Relaxed point defects in Ba3InScO5Cu2Te2 (Cmce)

Each is one defect in a periodic cell, named by the atoms that it adds and removes. Nearby atoms may have rearranged, and its site needn't be the most stable one. Unless it was free, the lattice is the bulk crystal's, which may come from another functional.

Te in place of one Sc atom (Ba24Cu16In8O40Sc7Te17, charge -3), loosely relaxed in r2SCAN:
112
Lattice="12.0574 0 0 0 0 12.0579 3.0144 -14.5724 0" pbc="T T T"
Cu 4.61 -0.005 0.045
O 10.513 -9.67 0.063
O 13.585 -9.681 0.062
O 4.471 -9.634 0.058
O 7.592 -9.634 0.05
O 2.891 -7.363 1.344
O 9.133 -7.352 1.417
In 2.946 -5.273 1.376
In 9.071 -5.249 1.414
Te 9.04 -12.967 1.543
Ba 12.075 -11.294 1.546
Sc 2.992 -9.295 1.518
Sc 9.055 -9.308 1.539
Ba 12.042 -7.305 1.536
Ba 6.019 -3.312 1.54
Ba 12.041 -3.28 1.488
Te 2.99 -1.516 1.46
Te 9.04 -1.476 1.452
Te 3.047 -13.063 1.595
Ba 6.016 -11.212 1.55
Ba 6.014 -7.171 1.564
O 4.404 -5.158 2.826
O 7.615 -5.09 2.869
Cu 10.705 -14.466 3.027
Cu 7.359 -14.42 2.969
O 10.53 -9.666 2.981
O 7.567 -9.572 2.993
O 13.547 -9.552 3.003
O 4.513 -9.483 3.005
O 1.468 -5.01 3.003
O 10.522 -4.894 2.991
Cu 13.502 -14.57 3.092
Cu 1.633 -0.012 3.152
O 11.786 -7.303 4.31
O 6.174 -7.225 4.339
Ba 9.042 -11.235 4.528
Sc 6.075 -9.156 4.451
Sc 11.995 -9.231 4.465
Ba 3.037 -7.326 4.516
Ba 8.982 -7.187 4.526
In 12.003 -5.247 4.497
In 6.058 -5.069 4.505
Ba 3.126 -3.449 4.452
Ba 8.945 -3.35 4.487
Te 12.066 -1.642 4.475
Te 6.003 -1.243 4.479
Te 5.986 -12.874 4.594
Te 12.139 -12.925 4.605
Ba 3.021 -11.087 4.629
O 4.669 -9.21 5.903
O 13.435 -9.202 5.882
Cu 1.562 -0.074 5.894
O 10.588 -9.608 6.009
O 7.538 -9.476 6.002
O 1.507 -5.276 6.023
Cu 10.525 -0.117 5.966
Cu 10.578 -14.456 6.082
Cu 7.538 -14.389 6.098
O 10.561 -4.961 6.067
O 4.357 -5.522 6.184
O 7.723 -5.252 6.154
Ba 6.072 -3.474 7.397
Te 3.098 -1.559 7.437
In 3.013 -9.521 7.513
In 9.074 -9.38 7.524
Ba 6.049 -7.354 7.492
Ba 12.078 -3.357 7.529
Te 8.982 -1.635 7.47
Te 3.031 -13.316 7.569
Te 9.08 -12.898 7.588
Ba 12.19 -11.178 7.575
Ba 5.934 -11.124 7.561
Ba 12.094 -7.388 7.555
Te 3 -5.282 7.593
Sc 9.108 -5.348 7.606
O 9.221 -7.295 7.683
O 2.871 -7.179 7.719
Cu 7.447 -14.468 8.918
O 4.548 -5.283 9.036
Cu 7.595 0 8.985
O 10.55 -9.653 9.073
O 7.566 -9.561 9.062
O 1.426 -5.264 9.128
O 7.548 -5.016 9.053
O 10.576 -4.916 9.08
Cu 1.672 -0.102 9.099
Cu 10.423 -0.108 9.079
O 4.636 -9.306 9.184
O 13.456 -9.34 9.198
Te 5.978 -1.526 10.433
Ba 3.012 -11.212 10.481
Ba 3.007 -7.409 10.522
Ba 9.029 -7.386 10.544
Ba 3.006 -3.366 10.491
Ba 9.018 -3.279 10.518
Te 12.075 -1.641 10.502
Te 12.064 -13.072 10.591
Te 6.039 -13.016 10.596
Ba 9.047 -11.292 10.582
Sc 6.088 -5.317 10.562
Sc 11.98 -5.316 10.582
In 6.079 -9.302 10.67
In 12.001 -9.33 10.667
O 6.213 -7.226 10.797
O 11.833 -7.243 10.767
O 4.543 -4.931 11.942
Cu 4.416 -14.563 11.973
O 1.439 -4.941 12.003
O 7.502 -4.877 12.005
O 10.548 -4.895 12.026
Cu 10.699 -0.005 12.011
Cu 7.381 -0.002 12.051

Te in place of one Sc atom (Ba24Cu16In8O40Sc7Te17, charge -5), loosely relaxed in r2SCAN:
112
Lattice="12.0574 0 0 0 0 12.0579 3.0144 -14.5724 0" pbc="T T T"
O 7.612 -9.696 0.048
Cu 10.724 -0.005 0.022
O 4.502 -9.698 0.056
O 10.499 -9.703 0.057
O 13.604 -9.678 0.053
Cu 4.666 -0.001 0.062
O 3.044 -7.402 1.261
In 3.013 -5.308 1.298
O 9.043 -7.368 1.351
In 9.032 -5.26 1.386
Te 2.976 -1.492 1.443
Te 3.054 -12.929 1.54
Ba 6.044 -11.233 1.543
Ba 12.087 -11.229 1.55
Sc 3.03 -9.319 1.496
Sc 9.053 -9.307 1.54
Te 9.015 -1.432 1.477
Te 9.088 -12.979 1.579
Ba 6.029 -7.169 1.607
Ba 12.047 -7.18 1.604
Ba 6.003 -3.296 1.562
Ba 12.05 -3.342 1.55
O 1.562 -5.193 2.796
O 4.453 -5.157 2.809
O 7.593 -5.069 2.888
O 10.464 -5.054 2.905
Cu 7.358 -14.418 2.964
Cu 13.437 -14.377 2.998
O 7.574 -9.586 2.991
O 10.537 -9.585 2.986
O 4.543 -9.497 2.999
O 13.571 -9.484 3.001
Cu 4.65 -14.46 3.068
Cu 10.753 -14.431 3.152
O 6.188 -7.219 4.346
O 11.859 -7.221 4.353
Ba 2.997 -3.513 4.373
Te 11.985 -1.335 4.41
Sc 6.093 -9.146 4.459
Sc 12.009 -9.147 4.469
Ba 3.015 -7.311 4.457
In 6.032 -5.033 4.521
In 12.046 -5.04 4.532
Ba 9.007 -3.444 4.5
Te 5.986 -1.222 4.5
Te 6.028 -12.81 4.57
Te 12.129 -12.761 4.594
Ba 9.059 -11.179 4.55
Ba 3.038 -11.061 4.622
Ba 9.04 -7.116 4.566
Cu 4.574 -14.539 5.883
O 4.673 -9.233 5.893
O 13.442 -9.205 5.889
Cu 13.423 -14.568 6.001
Cu 10.653 -14.402 5.981
O 7.536 -9.496 6.024
O 10.579 -9.512 6.029
Cu 7.456 -14.383 6.106
O 1.619 -5.655 6.212
O 4.376 -5.585 6.187
O 7.623 -5.313 6.234
O 10.396 -5.195 6.201
Te 3.024 -1.611 7.345
Ba 6.016 -3.513 7.402
Ba 12.013 -3.45 7.401
Te 8.957 -1.637 7.435
In 3.023 -9.512 7.51
Ba 6.019 -7.363 7.49
Ba 12.048 -7.371 7.515
Te 3.031 -13.297 7.595
Te 9.107 -12.942 7.566
Ba 5.937 -11.126 7.576
Ba 12.195 -11.125 7.589
In 9.056 -9.401 7.559
Te 2.991 -5.379 7.575
Sc 9.035 -5.404 7.68
O 9.103 -7.349 7.848
O 3.054 -7.273 7.873
Cu 7.376 -14.492 8.812
Cu 1.673 -0.167 9.035
Cu 10.421 -0.142 9.002
Cu 7.667 -0.001 9.004
O 7.565 -9.666 9.094
O 10.543 -9.697 9.098
O 1.387 -5.314 9.09
O 4.624 -5.272 9.105
O 7.521 -4.943 9.115
O 10.55 -4.9 9.1
O 4.653 -9.381 9.204
O 13.45 -9.35 9.207
Ba 3.008 -3.396 10.421
Te 5.95 -1.498 10.392
Ba 3.029 -11.201 10.469
Ba 3.008 -7.437 10.523
Ba 9.008 -3.261 10.522
Te 12.059 -1.638 10.486
Te 6.039 -13.083 10.583
Te 12.113 -13.083 10.596
Ba 9.056 -11.354 10.574
Ba 9.04 -7.429 10.586
Sc 6.091 -5.321 10.578
Sc 11.971 -5.315 10.566
In 6.095 -9.32 10.682
In 12.003 -9.317 10.682
O 6.245 -7.243 10.84
O 11.81 -7.242 10.81
O 1.459 -4.916 11.928
O 4.563 -4.865 11.942
Cu 4.37 -14.563 12.002
Cu 10.395 -14.571 12.001
O 10.552 -4.859 12.016
O 7.492 -4.819 12.031

Te in place of one In atom (Ba24Cu16In7O40Sc8Te17, charge +1), relaxed in r2SCAN:
112
Lattice="12.0574 0 0 0 0 12.0579 3.0144 -14.5724 0" pbc="T T T"
Cu 7.497 -14.542 0.045
O 7.572 -9.54 0.036
O 10.539 -9.54 0.038
O 13.618 -9.453 0.046
O 4.49 -9.463 0.051
Cu 10.511 -0.003 0.061
Te 3.007 -5.188 1.45
Te 3.043 -13.01 1.5
Te 9.103 -13.02 1.497
Ba 6.041 -11.224 1.524
Ba 12.089 -11.217 1.52
Sc 9.056 -9.269 1.537
Sc 3.026 -9.173 1.536
Ba 6.102 -7.271 1.522
O 9.049 -7.314 1.528
Ba 11.989 -7.271 1.522
O 3.018 -7.111 1.514
In 9.036 -5.22 1.47
Ba 6.018 -3.315 1.501
Ba 12.032 -3.316 1.501
Te 9.011 -1.579 1.513
Te 2.973 -1.474 1.517
Cu 7.561 -14.513 2.966
O 4.516 -9.463 2.993
O 7.549 -9.549 3.011
O 10.571 -9.545 3.009
O 13.599 -9.462 2.997
O 1.497 -5.21 2.995
O 4.517 -5.2 3.003
O 7.514 -5.002 3.007
O 10.553 -4.997 3.014
Cu 10.585 -0.004 2.954
Cu 4.507 -14.548 3.086
Cu 7.539 -0.016 3.066
Te 12.107 -13.05 4.514
Te 6.061 -13.015 4.531
Ba 9.067 -11.253 4.502
Ba 3.037 -11.22 4.497
Sc 6.052 -9.265 4.5
Sc 12.061 -9.261 4.501
Ba 9.044 -7.285 4.538
Ba 2.997 -3.336 4.537
Ba 9.022 -3.32 4.541
Te 5.979 -1.577 4.508
Te 12.027 -1.586 4.513
Ba 3.018 -7.278 4.585
O 6.098 -7.332 4.56
O 12 -7.33 4.57
In 6.043 -5.254 4.579
In 12.026 -5.253 4.578
Cu 4.478 -14.567 5.955
Cu 10.507 -14.565 5.966
O 7.525 -9.566 5.99
O 10.592 -9.57 5.996
O 13.553 -9.55 5.986
O 4.558 -9.533 5.991
O 1.526 -5.008 6.053
O 4.476 -5.021 6.05
O 7.558 -5.02 6.08
O 10.502 -5.022 6.075
Cu 4.558 -0.008 6.069
Cu 10.593 -0.01 6.083
Te 3.055 -13.011 7.541
Te 9.075 -13.021 7.542
Ba 6.045 -11.258 7.521
Ba 12.081 -11.269 7.524
In 3.022 -9.351 7.501
In 9.054 -9.371 7.499
Ba 6.054 -7.355 7.537
Ba 12.03 -7.354 7.537
O 3.001 -7.249 7.545
Ba 6.005 -3.328 7.547
Te 2.967 -1.535 7.523
Te 8.999 -1.526 7.533
O 9.043 -7.269 7.554
Sc 3 -5.302 7.565
Sc 9.032 -5.319 7.564
Ba 12.032 -3.326 7.551
Cu 7.498 -14.561 8.996
Cu 13.543 -14.558 8.989
O 4.528 -9.551 9.043
O 7.553 -9.573 9.044
O 10.56 -9.585 9.037
O 13.576 -9.557 9.048
O 7.524 -5.016 9.04
O 10.532 -5.015 9.047
Cu 4.516 -14.571 9.115
O 1.498 -5.006 9.061
O 4.5 -5.011 9.064
Cu 7.519 -0.001 9.105
Te 6.057 -12.97 10.545
Ba 9.039 -7.366 10.515
Ba 3.014 -7.322 10.477
O 6.091 -7.264 10.467
O 11.986 -7.262 10.461
Sc 6.052 -5.336 10.486
Sc 12.011 -5.334 10.486
Ba 2.992 -3.313 10.511
Ba 9.02 -3.328 10.535
Te 12.1 -13.003 10.554
Ba 9.066 -11.263 10.566
Ba 3.028 -11.229 10.57
In 6.039 -9.348 10.583
In 12.064 -9.342 10.582
Te 5.974 -1.534 10.564
Te 12.022 -1.535 10.566
Cu 4.551 -14.533 12
O 4.492 -5.243 12.044
O 7.471 -5.013 12.035
O 10.592 -5.011 12.032
Cu 7.577 0.001 12.004
O 1.52 -5.249 12.05

Ba in place of one O atom (Ba25Cu16In8O39Sc8Te16, charge +2), loosely relaxed in r2SCAN:
112
Lattice="12.0574 0 0 0 0 12.0579 3.0144 -14.5724 0" pbc="T T T"
Cu 7.676 -14.54 0.047
Cu 13.772 -14.432 0.047
O 4.445 -5.187 0.006
O 7.557 -9.649 0.067
O 13.676 -9.575 0.135
O 10.535 -9.502 0.096
O 4.474 -9.382 0.109
Ba 2.406 -6.652 0.949
Ba 6.294 -2.871 1.273
Te 2.825 -1.324 1.338
Ba 6.156 -7.396 1.407
In 8.908 -5.236 1.438
Te 9.124 -1.393 1.389
Ba 12.051 -3.389 1.461
Te 9.165 -13.059 1.574
Te 3.1 -12.863 1.585
Ba 6.149 -11.381 1.598
Ba 12.036 -11.238 1.568
Sc 3.092 -9.79 1.622
Sc 8.963 -9.359 1.564
O 8.88 -7.369 1.557
Ba 11.465 -7.355 1.661
In 3.886 -4.422 2.178
Cu 7.398 -14.559 2.875
Cu 13.478 -14.394 2.907
O 4.373 -6.34 2.882
O 1.495 -5.169 2.937
O 7.329 -4.907 2.89
O 4.558 -9.707 3.043
O 7.557 -9.664 3.047
O 10.548 -9.53 3.037
O 13.651 -9.426 3.008
O 10.436 -5.105 2.99
Cu 4.572 -14.566 3.195
Cu 7.694 -0.015 3.161
In 5.915 -5.399 4.432
Te 5.923 -1.522 4.423
Te 11.873 -1.484 4.44
Sc 6.072 -9.346 4.534
Sc 12.06 -9.302 4.536
In 12.03 -5.259 4.499
Ba 8.932 -3.365 4.471
Te 6.106 -13.07 4.638
Te 12.132 -12.989 4.629
Ba 3.072 -11.345 4.631
Ba 9.086 -11.306 4.564
O 12.024 -7.356 4.592
Ba 8.997 -7.325 4.612
Ba 2.898 -7.381 4.67
O 6.274 -7.429 4.713
Ba 2.811 -3.03 4.692
Cu 4.345 -14.565 5.947
Cu 10.411 -14.561 5.888
O 4.399 -4.981 5.889
O 7.555 -9.675 6.027
O 4.582 -9.61 6.012
O 10.61 -9.565 6.034
O 13.547 -9.628 5.992
O 1.475 -4.952 6.025
O 7.503 -5.041 6.001
O 10.484 -5.035 6.02
Cu 13.667 -14.57 6.215
Cu 4.662 -0.012 6.18
O 3.009 -7.283 7.408
Ba 5.971 -3.383 7.446
Te 8.937 -1.546 7.432
In 3.035 -9.425 7.456
In 9.077 -9.384 7.532
Ba 6.113 -7.36 7.482
O 8.984 -7.279 7.481
Ba 11.991 -7.289 7.49
Sc 2.969 -5.301 7.454
Sc 8.986 -5.323 7.501
Ba 11.98 -3.356 7.525
Te 3.082 -12.996 7.64
Te 9.166 -13.002 7.623
Ba 6.094 -11.281 7.568
Ba 12.096 -11.221 7.6
Te 2.915 -1.463 7.56
Cu 13.422 -14.562 8.908
Cu 7.389 -14.411 8.916
O 4.553 -9.519 9.035
O 1.481 -5.123 8.951
O 4.484 -5.105 8.975
O 10.513 -5.136 9.007
O 7.495 -5.04 9.002
O 7.593 -9.557 9.082
O 13.627 -9.503 9.063
O 10.618 -9.395 9.103
Cu 10.77 -14.556 9.156
Cu 4.636 -14.483 9.219
Ba 3.17 -7.387 9.996
Te 5.945 -1.445 10.353
O 6.109 -7.28 10.527
Ba 8.989 -7.303 10.459
Sc 12.044 -5.359 10.51
Sc 5.994 -5.332 10.508
Ba 2.982 -3.388 10.547
Ba 9.021 -3.357 10.455
Te 11.967 -1.474 10.453
Te 6.114 -12.889 10.631
Te 12.171 -12.942 10.619
Ba 3.061 -11.219 10.552
Ba 9.129 -11.227 10.597
In 6.055 -9.388 10.608
In 12.132 -9.299 10.667
O 12.383 -7.249 10.871
Cu 10.478 -14.494 11.836
Cu 4.346 -14.395 11.845
O 1.331 -4.776 11.879
O 10.465 -5.141 12
O 7.448 -4.912 11.962

Ba in place of one O atom (Ba25Cu16In8O39Sc8Te16, charge +4), loosely relaxed in r2SCAN:
112
Lattice="12.0574 0 0 0 0 12.0579 3.0144 -14.5724 0" pbc="T T T"
O 7.508 -9.605 0.048
O 4.355 -5.245 0.038
O 13.639 -9.716 0.087
O 10.498 -9.46 0.066
O 4.399 -9.332 0.086
Ba 2.386 -7.048 0.859
Te 9.057 -13.09 1.487
Te 3.018 -12.991 1.498
Ba 6.098 -11.344 1.537
Ba 11.958 -11.27 1.524
Sc 8.916 -9.319 1.545
Ba 6.113 -7.207 1.518
In 8.96 -5.21 1.471
In 3.077 -4.283 1.547
Ba 11.932 -3.313 1.489
Ba 6.134 -3.203 1.512
Te 9.042 -1.471 1.515
Te 3.002 -1.423 1.515
Sc 3.048 -9.933 1.575
O 8.837 -7.336 1.574
Ba 11.434 -7.329 1.718
O 1.563 -5.3 2.824
O 13.631 -9.39 2.924
O 4.488 -9.619 2.985
O 7.496 -9.637 3.017
O 10.51 -9.525 3.015
O 10.52 -5.067 3.016
O 4.497 -4.959 2.989
O 7.503 -4.954 3.009
Cu 7.699 -14.551 3.148
Cu 13.601 -14.568 3.067
Cu 7.509 0 3.11
Cu 4.368 -14.528 3.162
O 5.97 -7.321 4.439
Te 6.055 -13.09 4.536
Te 12.082 -13.031 4.54
Ba 9.048 -11.254 4.535
Sc 6.014 -9.283 4.473
Sc 12.062 -9.275 4.494
In 6.008 -5.214 4.537
In 12.083 -5.243 4.508
Te 12.023 -1.63 4.53
Ba 3.028 -11.342 4.587
Ba 3.022 -7.293 4.616
Ba 8.977 -7.272 4.626
O 12.021 -7.334 4.56
Ba 9.048 -3.351 4.559
Ba 3.034 -3.213 4.639
Te 6.076 -1.601 4.583
O 13.546 -9.596 5.931
O 4.558 -9.612 5.952
O 10.596 -9.55 6.009
O 7.511 -9.508 5.98
O 1.557 -4.985 5.982
O 4.492 -4.965 6.035
Cu 1.421 -0.002 5.975
Cu 10.565 -14.561 6.063
O 7.558 -5.089 6.064
O 10.547 -5.054 6.077
Cu 4.642 -0.003 6.068
Cu 10.585 -0.016 6.066
O 3.053 -7.274 7.336
In 3.02 -9.414 7.41
Ba 6.068 -11.265 7.518
Ba 12.064 -11.223 7.548
In 9.06 -9.359 7.514
Ba 6.141 -7.326 7.463
O 9.007 -7.264 7.505
Ba 11.998 -7.312 7.457
Sc 3.016 -5.294 7.456
Te 2.999 -1.465 7.544
Te 3.028 -13.037 7.556
Te 9.091 -13.003 7.577
Sc 9.059 -5.324 7.572
Ba 6.049 -3.352 7.552
Ba 12.051 -3.374 7.565
Te 9.057 -1.562 7.552
O 4.539 -9.545 9.003
O 13.605 -9.472 9.019
O 1.528 -5.119 9.009
O 4.511 -5.087 9.006
Cu 4.508 -14.564 9.129
Cu 7.574 -14.56 9.061
Cu 13.522 -14.56 9.064
O 7.562 -9.549 9.06
O 10.61 -9.366 9.093
O 10.597 -5.204 9.092
O 7.543 -5.051 9.065
Cu 7.595 -0.007 9.09
Ba 3.227 -7.36 9.923
Ba 3.011 -3.325 10.416
Te 12.071 -12.959 10.55
Ba 3.017 -11.261 10.471
O 6.074 -7.257 10.492
Ba 8.963 -7.326 10.478
Sc 6.014 -5.319 10.511
Ba 9.056 -3.38 10.533
Te 6.043 -1.603 10.513
Te 6.053 -12.982 10.556
Ba 9.077 -11.209 10.559
In 6.008 -9.347 10.604
In 12.117 -9.274 10.648
Sc 12.123 -5.355 10.583
Te 12.02 -1.554 10.55
O 12.543 -7.236 11.021
Cu 7.635 -14.555 11.914
Cu 4.454 -14.504 11.906
Cu 7.565 -0.001 11.93
Cu 13.525 -14.566 12.005
O 10.538 -5.122 12.049
O 7.422 -4.992 12.042
O 1.495 -4.759 12.044

Ba in place of one O atom (Ba25Cu16In8O39Sc8Te16, charge -2), loosely relaxed in r2SCAN:
112
Lattice="12.0574 0 0 0 0 12.0579 3.0144 -14.5724 0" pbc="T T T"
O 7.664 -9.482 0.007
Cu 7.697 -14.565 0.087
O 10.591 -9.67 0.05
O 13.655 -9.677 0.077
Cu 13.774 -14.511 0.186
O 3.058 -7.327 1.18
Ba 6.466 -7.269 1.183
In 3.135 -5.007 1.324
Sc 3.083 -9.294 1.433
In 9.192 -5.196 1.393
Ba 6.046 -3.258 1.387
Te 9.017 -1.477 1.415
Te 2.956 -1.391 1.449
Te 9.18 -12.997 1.524
Ba 6.123 -11.251 1.486
Sc 9.175 -9.303 1.525
O 9.183 -7.32 1.462
Ba 12.116 -3.262 1.495
Te 3.15 -12.925 1.625
Ba 12.169 -11.281 1.574
Ba 12.296 -7.207 1.657
O 4.671 -9.51 2.833
O 7.744 -4.813 2.801
Cu 13.6 -14.563 2.888
Cu 7.441 -14.392 2.877
O 7.677 -9.683 2.924
O 10.56 -9.736 2.966
O 13.618 -9.334 3.033
O 10.649 -4.924 2.977
Cu 4.578 -14.56 3.175
Cu 10.696 -14.544 3.151
O 1.539 -5.493 3.394
Ba 4.058 -7.017 3.484
O 6.512 -7.242 4.025
In 6.197 -5.001 4.349
Sc 6.205 -9.18 4.359
Ba 9.037 -3.187 4.445
Te 5.9 -1.401 4.423
Ba 9.023 -11.363 4.511
Sc 11.822 -9.338 4.521
Ba 9.044 -7.123 4.529
Ba 3.013 -3.568 4.524
Te 12.041 -1.615 4.464
Te 12.246 -13.03 4.582
Te 6.032 -12.941 4.587
Ba 3.064 -10.936 4.638
In 11.937 -5.236 4.649
O 11.681 -7.376 4.683
O 4.566 -8.767 5.507
Ba 2.091 -7.433 5.548
Cu 10.479 -14.48 5.843
O 13.16 -9.7 5.932
Cu 1.469 -0.026 5.885
O 10.388 -9.707 5.986
O 7.41 -9.549 5.989
O 7.559 -5.037 5.999
O 10.388 -4.887 6.046
Cu 7.494 -14.556 6.146
O 4.157 -5.405 6.153
Cu 10.622 -0.169 6.159
O 1.304 -5.015 6.298
Ba 5.833 -7.282 7.368
Ba 5.905 -3.415 7.376
Te 2.93 -1.636 7.44
Te 8.858 -1.59 7.443
In 8.969 -9.348 7.486
O 8.986 -7.242 7.543
Sc 8.968 -5.274 7.527
Te 3.078 -13.248 7.607
Te 9.097 -13.043 7.577
Ba 12.067 -11.274 7.588
Ba 5.98 -11.225 7.554
Ba 11.943 -3.271 7.595
In 3.028 -9.586 7.713
Sc 2.879 -5.312 7.749
Ba 11.797 -7.323 7.873
O 2.66 -7.279 7.979
Cu 4.38 -0.001 8.828
O 7.515 -4.851 8.927
Cu 10.354 -0.078 8.912
O 7.603 -9.726 9.036
O 10.509 -5.107 9.047
O 4.505 -5.024 9.006
O 4.681 -9.411 9.14
O 10.53 -9.439 9.061
O 13.487 -9.685 9.219
O 1.424 -4.8 9.172
Cu 1.666 -0.09 9.176
Cu 7.668 -0.001 9.171
Sc 6.093 -5.275 10.401
Te 5.958 -1.544 10.406
Ba 9.094 -7.304 10.5
O 6.229 -7.229 10.491
Ba 9.036 -3.282 10.471
Ba 3.015 -3.242 10.526
Te 11.986 -1.513 10.542
Te 12.165 -13.051 10.639
Te 6.154 -13.022 10.559
Ba 3.089 -11.316 10.578
Ba 9.137 -11.28 10.55
In 6.149 -9.335 10.571
Ba 3.156 -7.359 10.576
O 12.046 -7.225 10.645
Sc 12.08 -5.256 10.595
In 12.084 -9.339 10.685
O 4.69 -4.951 11.806
Cu 10.42 -14.566 11.894
Cu 4.445 -14.471 11.928
O 7.612 -5.046 11.91
O 4.571 -9.62 12.038
O 1.462 -4.942 12.048
O 10.626 -4.835 11.994

Ba in place of one O atom (Ba25Cu16In8O39Sc8Te16, charge -4), loosely relaxed in r2SCAN:
112
Lattice="12.0574 0 0 0 0 12.0579 3.0144 -14.5724 0" pbc="T T T"
O 2.505 -9.299 0.049
Cu 13.706 -14.469 0.119
O 7.72 -9.63 0.077
Cu 4.722 -0.009 0.136
O 10.456 -9.224 0.235
Ba 2.191 -6.73 0.535
Te 3.137 -12.799 1.407
Ba 12.102 -11.092 1.362
In 8.938 -5.047 1.432
Te 9.265 -12.954 1.475
Ba 6.267 -11.472 1.459
Ba 6.053 -7.024 1.528
Ba 11.835 -3.387 1.515
Sc 8.943 -9.237 1.611
Ba 6.274 -3.192 1.624
Te 9.019 -1.233 1.587
Te 2.822 -1.138 1.578
In 3.207 -4.191 1.664
O 8.815 -7.261 1.767
Ba 11.403 -7.262 1.756
Sc 3.187 -9.492 1.89
O 3.681 -7.662 2.231
Cu 7.777 -14.541 2.879
Cu 13.753 -14.366 2.875
O 4.754 -10.14 3.005
O 13.571 -9.646 3.011
O 1.51 -5.008 2.962
O 7.571 -9.719 3.081
O 10.567 -9.512 3.074
Cu 10.483 -14.48 3.243
Cu 4.333 -14.392 3.236
O 10.581 -5.191 3.183
O 7.423 -5.09 3.172
O 4.591 -4.66 3.207
Sc 6.043 -9.371 4.432
Te 6.204 -13.077 4.541
Te 12.153 -12.935 4.504
Ba 3.096 -11.468 4.54
Ba 9.115 -11.247 4.532
Sc 12.099 -9.325 4.516
Ba 2.984 -6.964 4.503
Ba 9.013 -3.398 4.477
O 5.985 -7.384 4.558
Ba 8.912 -7.19 4.571
In 12.079 -5.263 4.603
Ba 2.957 -3.071 4.646
Te 5.992 -1.506 4.628
Te 11.905 -1.477 4.565
O 12.2 -7.371 4.661
In 5.976 -5.253 4.655
O 4.602 -9.752 5.833
Cu 10.706 -14.56 5.911
O 13.549 -9.817 5.864
Cu 1.583 -0.012 5.912
O 7.523 -9.601 5.987
O 10.626 -9.607 6.022
O 4.413 -4.874 6.036
O 1.525 -4.829 5.998
O 7.527 -5.009 6.098
O 10.487 -5.019 6.085
Cu 10.368 -0.005 6.208
Cu 4.47 -0.023 6.259
In 3.053 -9.405 7.196
O 2.99 -7.254 7.213
Ba 6.127 -7.507 7.446
Te 3.081 -13.132 7.51
Te 9.196 -13.078 7.54
Ba 6.096 -11.346 7.535
In 9.048 -9.374 7.49
O 8.917 -7.276 7.455
Sc 2.971 -5.284 7.469
Te 8.921 -1.681 7.545
Ba 12.112 -11.265 7.585
Ba 12.039 -7.432 7.559
Sc 8.993 -5.322 7.569
Ba 5.973 -3.374 7.584
Ba 11.979 -3.351 7.558
Te 2.919 -1.574 7.641
O 4.54 -9.598 8.687
O 13.691 -9.535 8.731
O 1.47 -5.059 8.888
O 4.468 -5.102 8.884
Cu 10.559 -0.163 8.887
Cu 4.686 -0.093 8.923
O 7.605 -9.793 9.033
O 10.547 -9.362 8.978
O 10.494 -5.06 8.98
O 7.517 -4.969 9.003
Cu 7.437 -0.199 9.194
Cu 1.391 -0.073 9.204
Ba 3.291 -7.597 9.822
O 6.29 -7.433 10.122
Ba 3.039 -11.212 10.401
O 12.528 -7.345 10.441
Sc 5.938 -5.528 10.405
Sc 11.966 -5.453 10.415
Te 6.191 -13.167 10.484
Te 12.129 -13.231 10.465
Ba 2.915 -3.492 10.529
Ba 9.24 -11.168 10.573
In 12.206 -9.466 10.575
Ba 8.993 -7.475 10.561
Ba 8.946 -3.52 10.631
Te 5.888 -1.738 10.615
Te 11.91 -1.633 10.573
In 6.01 -9.495 10.687
O 4.312 -5.872 11.588
Cu 4.349 -14.47 11.796
O 10.471 -5.642 11.809
O 1.044 -4.599 11.79
Cu 7.476 -0.089 11.846
O 7.124 -5.13 11.974
